Computed properties of Ag3Ga2AlSe6 (I-4)

The starting structure is a guess, made by putting other elements into another crystal's structure, and relaxing or resizing it with learned potentials.

We optimised the atoms and lattice with plane-wave r2SCAN in our DFT code, keeping the symmetry. For comparison we relaxed it with PBEsol (our DFT code) and the machine-learned potential PET-OMat-S.

Computing times, on virtual CPUs of a shared AMD EPYC server
Method | k-points | One run
r2SCAN (our DFT code) | 4×4×4 | 3.2 min on 2 CPUs
r2SCAN (VASP) | 4×4×4 | not given
PBEsol (our DFT code) | 4×4×4 | 2 min on 2 CPUs
SCAN+rVV10 (VASP) | 4×4×4 | not given
r2SCAN+D3(BJ) (our DFT code) | 4×4×4 | 84 s on 4 CPUs
PBE0 (VASP) | 2×2×2 | not given
HSE06 (VASP) | 2×2×2 | not given
PET-OMat-S | n/a | under 1 s on 1 CPU
One run is the wall time to compute the 24-atom cell from scratch, at fixed geometry with those k-points, plus any analysis of its bands, orbitals and charges, which differs between methods. Semilocal runs correct the energies, forces and stresses of HSE06 (VASP) for a coarse k-mesh, and a single run's time leaves them out.

Formation energy (eV/atom): r2SCAN gives −0.608, PBEsol gives −0.464, PET-OMat-S gives −0.509
Bulk modulus (GPa): PBEsol gives 61, PET-OMat-S gives 51
Shear modulus (GPa): PBEsol gives 18, PET-OMat-S gives 17

At 0 K, PBEsol finds no imaginary vibration at the zone centre.

data_Ag3Ga2AlSe6
_symmetry_space_group_name_H-M 'I-4'
_symmetry_Int_Tables_number 82
_cell_length_a 6.013
_cell_length_b 6.013
_cell_length_c 32.903
_cell_angle_alpha 90
_cell_angle_beta 90
_cell_angle_gamma 90
loop_
_atom_site_label
_atom_site_fract_x
_atom_site_fract_y
_atom_site_fract_z
Al1 0 0.5 0.0832
Ga1 0 0 0.5
Ga2 0.5 0 0.25
Ga3 0 0 0.1666
Se1 0.2493 0.2852 0.3755
Se2 0.249 0.2849 0.0419
Se3 0.2504 0.2181 0.2082
Ag1 0 0 0
Ag2 0 0.5 0.25
Ag3 0 0 0.334
Ag4 0.5 0 0.0832

Al has 4 Se at 2.40 Å; Ga has 4 Se at 2.42 Å; Ag has 4 Se at 2.65 to 2.66 Å.